Relaxed structures: R-3m Ba3As2O8(0001) on F-43m AlAs(110)

4 cells of Ba3As2O8(0001) on 5 of AlAs(110), with [1-210] along [001]; the film is strained by +0.6% and −1.5% in the plane and +0.5% along its normal. The learned potential PET-MAD placed the film on the substrate, for up to three pairs of terminations. DFT then relaxed up to 6 Å on each side of the interface, with the rest of the substrate held and the rest of the film rigid, and the same atoms of each slab alone.

The interface (45 Al, 69 As, 36 Ba and 96 O atoms), relaxed in r2SCAN+rVV10:
246
Lattice="0 5.6672 0 -20.0365 0 0 0 0 53.76" pbc="T T F"
As -18.037 4.08 7.428
As -14.03 4.08 7.428
As -10.022 4.08 7.428
As -6.015 4.08 7.428
As -2.008 4.08 7.428
Al -16.033 5.238 8.107
Al -12.025 5.238 8.107
Al -8.018 5.238 8.107
Al -4.011 5.238 8.107
Al -0.003 5.238 8.107
Al -18.032 2.849 9.55
Al -14.025 2.849 9.55
Al -10.018 2.849 9.55
Al -6.01 2.849 9.55
Al -2.003 2.849 9.55
As -16.03 1.425 9.663
As -12.023 1.425 9.663
As -8.015 1.425 9.663
As -4.008 1.425 9.663
As -0.001 1.425 9.663
As -18.032 4.222 11.626
As -14.025 4.222 11.626
As -10.017 4.222 11.626
As -6.01 4.222 11.626
As -2.003 4.222 11.626
Al -16.028 5.653 11.666
Al -12.02 5.653 11.666
Al -8.013 5.653 11.666
Al -4.006 5.653 11.666
Al 0.002 5.653 11.666
As -16.029 1.417 13.649
As -12.022 1.417 13.649
As -8.015 1.417 13.649
As -4.007 1.417 13.649
As 0 1.417 13.649
Al -18.033 2.834 13.649
Al -14.026 2.834 13.649
Al -10.018 2.834 13.649
Al -6.011 2.834 13.649
Al -2.004 2.834 13.649
Al -16.029 0 15.652
Al -12.022 0 15.652
Al -8.015 0 15.652
Al -4.007 0 15.652
Al 0 0 15.652
As -18.033 4.25 15.652
As -14.026 4.25 15.652
As -10.018 4.25 15.652
As -6.011 4.25 15.652
As -2.004 4.25 15.652
As -16.029 1.417 17.656
As -12.022 1.417 17.656
As -8.015 1.417 17.656
As -4.007 1.417 17.656
As 0 1.417 17.656
Al -18.033 2.834 17.656
Al -14.026 2.834 17.656
Al -10.018 2.834 17.656
Al -6.011 2.834 17.656
Al -2.004 2.834 17.656
Al -16.038 5.652 19.636
Al -4 5.651 19.633
Al 0 5.661 19.649
As -18.04 4.223 19.684
As -14.026 4.232 19.677
As -10.018 4.229 19.684
As -6.012 4.231 19.677
As -1.998 4.223 19.683
Al -12.019 5.663 19.654
Al -8.017 5.662 19.653
As -16.049 1.43 21.639
As -3.992 1.429 21.633
As -12.018 1.431 21.677
As -8.018 1.431 21.675
As -0.002 1.417 21.675
Al -14.034 2.838 21.726
Al -6.004 2.839 21.728
Al -18.048 2.861 21.764
Al -10.018 2.873 21.762
Al -1.993 2.858 21.762
Al -16.063 5.24 23.175
Al -3.977 5.231 23.156
Al -0.007 5.235 23.245
Al -12.047 5.288 23.289
Al -7.985 5.28 23.277
As -14.052 4.065 23.846
As -18.038 4.071 23.917
As -10.017 4.129 23.886
As -5.984 4.063 23.853
As -2.008 4.063 23.917
Ba -19.923 2.405 26.953
Ba -9.915 2.354 26.982
Ba -14.941 5.159 27.034
Ba -4.892 5.15 27.025
O -12.399 0.848 27.304
O -2.389 0.876 27.333
O -17.388 0.979 27.336
O -7.351 0.957 27.331
O -17.402 3.719 27.447
O -7.389 3.701 27.407
O -12.344 3.777 27.411
O -20.022 5.221 27.383
O -15.018 2.354 27.502
O -4.991 2.356 27.489
O -2.337 3.805 27.452
O -9.995 5.203 27.462
As -16.628 2.329 28.021
As -6.605 2.325 27.998
As -11.605 5.183 27.989
As -1.572 5.214 27.987
O -19.961 2.381 29.445
Ba -13.215 2.308 29.518
Ba -3.202 2.306 29.52
O -9.966 2.371 29.463
Ba -18.271 5.224 29.517
O -14.957 5.168 29.481
Ba -8.223 5.194 29.515
O -4.924 5.182 29.481
O -16.728 2.251 29.71
O -6.711 2.276 29.69
O -11.702 5.257 29.681
O -1.588 5.294 29.68
As -19.949 2.364 31.137
As -9.933 2.354 31.152
As -14.944 5.168 31.168
As -4.921 5.171 31.17
O -14.142 0.88 31.728
O -4.121 0.883 31.733
O -19.158 0.982 31.703
O -9.134 0.969 31.702
O -11.529 2.355 31.724
O -1.511 2.367 31.704
O -19.153 3.743 31.707
O -9.13 3.732 31.713
O -14.14 3.783 31.711
O -4.118 3.785 31.709
O -16.544 5.165 31.724
O -6.521 5.166 31.724
Ba -16.617 2.348 32.275
Ba -6.599 2.348 32.275
Ba -11.608 5.182 32.275
Ba -1.59 5.182 32.275
Ba -13.282 2.35 33.927
Ba -3.264 2.35 33.927
Ba -18.291 5.184 33.927
Ba -8.273 5.184 33.927
O -15.767 0.893 34.5
O -5.749 0.893 34.5
O -10.718 0.977 34.49
O -0.7 0.977 34.49
O -18.364 2.321 34.514
O -8.345 2.321 34.514
O -10.758 3.727 34.5
O -0.74 3.727 34.5
O -15.727 3.811 34.49
O -5.709 3.811 34.49
O -13.355 5.154 34.514
O -3.336 5.154 34.514
As -19.962 2.356 35.094
As -9.943 2.356 35.094
As -14.953 5.189 35.094
As -4.934 5.189 35.094
O -13.258 2.34 36.517
O -3.24 2.34 36.517
O -18.267 5.173 36.517
O -8.249 5.173 36.517
Ba -16.62 2.349 36.653
Ba -6.602 2.349 36.653
Ba -11.611 5.183 36.653
Ba -1.592 5.183 36.653
O -19.977 2.361 36.789
O -9.959 2.361 36.789
O -14.968 5.194 36.789
O -4.95 5.194 36.789
As -13.275 2.344 38.212
As -3.257 2.344 38.212
As -18.284 5.178 38.212
As -8.266 5.178 38.212
O -17.511 0.889 38.817
O -7.492 0.889 38.817
O -12.46 0.974 38.806
O -2.442 0.974 38.806
O -14.873 2.378 38.791
O -4.855 2.378 38.791
O -12.501 3.723 38.817
O -2.483 3.723 38.817
O -17.469 3.808 38.806
O -7.451 3.808 38.806
O -19.883 5.212 38.791
O -9.864 5.212 38.791
Ba -19.957 2.348 39.38
Ba -9.938 2.348 39.38
Ba -14.947 5.182 39.38
Ba -4.929 5.182 39.38
Ba -16.622 2.35 41.032
Ba -6.603 2.35 41.032
Ba -11.613 5.184 41.032
Ba -1.594 5.184 41.032
O -19.107 0.893 41.605
O -9.088 0.893 41.605
O -14.057 0.977 41.595
O -4.039 0.977 41.595
O -11.685 2.321 41.619
O -1.667 2.321 41.619
O -14.097 3.727 41.605
O -4.079 3.727 41.605
O -19.066 3.811 41.595
O -9.048 3.811 41.595
O -16.694 5.154 41.619
O -6.676 5.154 41.619
As -13.283 2.356 42.175
As -3.265 2.356 42.175
As -18.292 5.19 42.175
As -8.274 5.19 42.175
O -16.588 2.344 43.593
O -6.57 2.344 43.593
O -11.579 5.178 43.593
O -1.561 5.178 43.593
Ba -19.968 2.35 43.796
Ba -9.949 2.35 43.796
Ba -14.958 5.184 43.796
Ba -4.94 5.184 43.796
O -13.301 2.363 43.867
O -3.283 2.363 43.867
O -18.311 5.196 43.867
O -8.292 5.196 43.867
As -16.619 2.349 45.288
As -6.6 2.349 45.288
As -11.609 5.183 45.288
As -1.591 5.183 45.288
O -10.821 0.885 45.893
O -0.803 0.885 45.893
O -15.842 0.978 45.902
O -5.824 0.978 45.902
O -18.213 2.358 45.863
O -8.195 2.358 45.863
O -15.831 3.719 45.893
O -5.812 3.719 45.893
O -10.833 3.812 45.902
O -0.815 3.812 45.902
O -13.204 5.191 45.863
O -3.186 5.191 45.863
Ba -13.29 2.345 46.33
Ba -3.271 2.345 46.33
Ba -18.299 5.178 46.33
Ba -8.281 5.178 46.33

The strained slab of R-3m Ba3As2O8(0001) alone (24 As, 36 Ba and 96 O atoms), relaxed in r2SCAN+rVV10:
156
Lattice="0 5.6672 0 -20.0365 0 0 0 0 33.6" pbc="T T F"
Ba -19.937 2.346 7.138
Ba -9.919 2.346 7.138
Ba -14.928 5.18 7.138
Ba -4.91 5.179 7.138
O -12.403 0.866 7.526
O -2.385 0.864 7.524
O -17.37 0.964 7.528
O -7.347 0.959 7.532
O -17.409 3.703 7.528
O -7.396 3.698 7.525
O -12.358 3.793 7.531
O -2.339 3.792 7.533
O -15.015 2.365 7.597
O -4.997 2.369 7.598
O -20.024 5.2 7.599
O -10.006 5.201 7.598
As -16.616 2.344 8.15
As -6.598 2.344 8.15
As -11.607 5.177 8.15
As -1.589 5.177 8.15
O -19.957 2.35 9.598
O -9.939 2.352 9.598
O -14.949 5.183 9.598
O -4.931 5.188 9.598
Ba -13.24 2.341 9.662
Ba -3.221 2.338 9.662
Ba -18.247 5.179 9.662
Ba -8.23 5.174 9.662
O -16.682 2.344 9.842
O -6.664 2.35 9.842
O -11.675 5.181 9.842
O -1.657 5.184 9.843
As -19.95 2.345 11.29
As -9.932 2.345 11.29
As -14.941 5.178 11.29
As -4.923 5.179 11.29
O -19.15 0.964 11.845
O -9.133 0.962 11.843
O -11.531 2.344 11.849
O -1.512 2.345 11.849
O -14.142 3.796 11.844
O -4.124 3.796 11.842
O -16.54 5.178 11.85
O -6.522 5.178 11.849
O -14.143 0.89 11.854
O -4.125 0.89 11.855
O -19.152 3.726 11.853
O -9.134 3.724 11.854
Ba -16.618 2.347 12.419
Ba -6.6 2.347 12.419
Ba -11.609 5.18 12.419
Ba -1.591 5.18 12.419
Ba -13.283 2.349 14.072
Ba -3.265 2.349 14.072
Ba -18.292 5.182 14.072
Ba -8.274 5.182 14.072
O -15.768 0.892 14.644
O -5.75 0.892 14.644
O -10.719 0.976 14.635
O -0.701 0.976 14.635
O -10.759 3.725 14.644
O -0.741 3.725 14.644
O -15.728 3.81 14.635
O -5.71 3.81 14.635
O -18.365 2.319 14.658
O -8.347 2.319 14.658
O -13.356 5.153 14.658
O -3.337 5.153 14.658
As -19.963 2.355 15.238
As -9.944 2.355 15.238
As -14.954 5.188 15.238
As -4.935 5.188 15.238
O -13.259 2.339 16.662
O -3.241 2.339 16.662
O -18.269 5.172 16.662
O -8.25 5.172 16.662
Ba -16.621 2.348 16.797
Ba -6.603 2.348 16.797
Ba -11.612 5.181 16.797
Ba -1.594 5.181 16.797
O -19.978 2.36 16.933
O -9.96 2.36 16.933
O -14.969 5.193 16.933
O -4.951 5.193 16.933
As -13.276 2.342 18.356
As -3.258 2.342 18.356
As -18.285 5.176 18.356
As -8.267 5.176 18.356
O -14.875 2.377 18.935
O -4.856 2.377 18.935
O -19.884 5.21 18.935
O -9.866 5.21 18.935
O -17.512 0.888 18.962
O -7.493 0.888 18.962
O -12.461 0.973 18.95
O -2.443 0.973 18.95
O -12.502 3.721 18.962
O -2.484 3.721 18.962
O -17.47 3.806 18.95
O -7.452 3.806 18.95
Ba -19.958 2.347 19.524
Ba -9.94 2.347 19.524
Ba -14.949 5.18 19.524
Ba -4.93 5.18 19.524
Ba -16.623 2.349 21.176
Ba -6.604 2.349 21.176
Ba -11.614 5.182 21.176
Ba -1.595 5.182 21.176
O -19.108 0.892 21.749
O -9.089 0.892 21.749
O -14.059 0.976 21.739
O -4.04 0.976 21.739
O -14.098 3.725 21.749
O -4.08 3.725 21.749
O -19.068 3.81 21.739
O -9.049 3.81 21.739
O -11.686 2.319 21.763
O -1.668 2.319 21.763
O -16.695 5.153 21.763
O -6.677 5.153 21.763
As -13.284 2.355 22.319
As -3.266 2.355 22.319
As -18.294 5.189 22.319
As -8.275 5.189 22.319
O -16.589 2.342 23.737
O -6.571 2.342 23.737
O -11.58 5.176 23.737
O -1.562 5.176 23.737
Ba -19.969 2.349 23.94
Ba -9.95 2.349 23.94
Ba -14.959 5.182 23.94
Ba -4.941 5.182 23.94
O -13.303 2.361 24.011
O -3.284 2.361 24.011
O -18.312 5.195 24.011
O -8.293 5.195 24.011
As -16.62 2.348 25.433
As -6.601 2.348 25.433
As -11.61 5.182 25.433
As -1.592 5.182 25.433
O -10.823 0.884 26.038
O -0.804 0.884 26.038
O -15.844 0.977 26.046
O -5.825 0.977 26.046
O -18.215 2.356 26.008
O -8.196 2.356 26.008
O -15.832 3.717 26.038
O -5.813 3.717 26.038
O -10.834 3.81 26.046
O -0.816 3.81 26.046
O -13.205 5.19 26.008
O -3.187 5.19 26.008
Ba -13.291 2.343 26.475
Ba -3.272 2.343 26.475
Ba -18.3 5.177 26.475
Ba -8.282 5.177 26.475
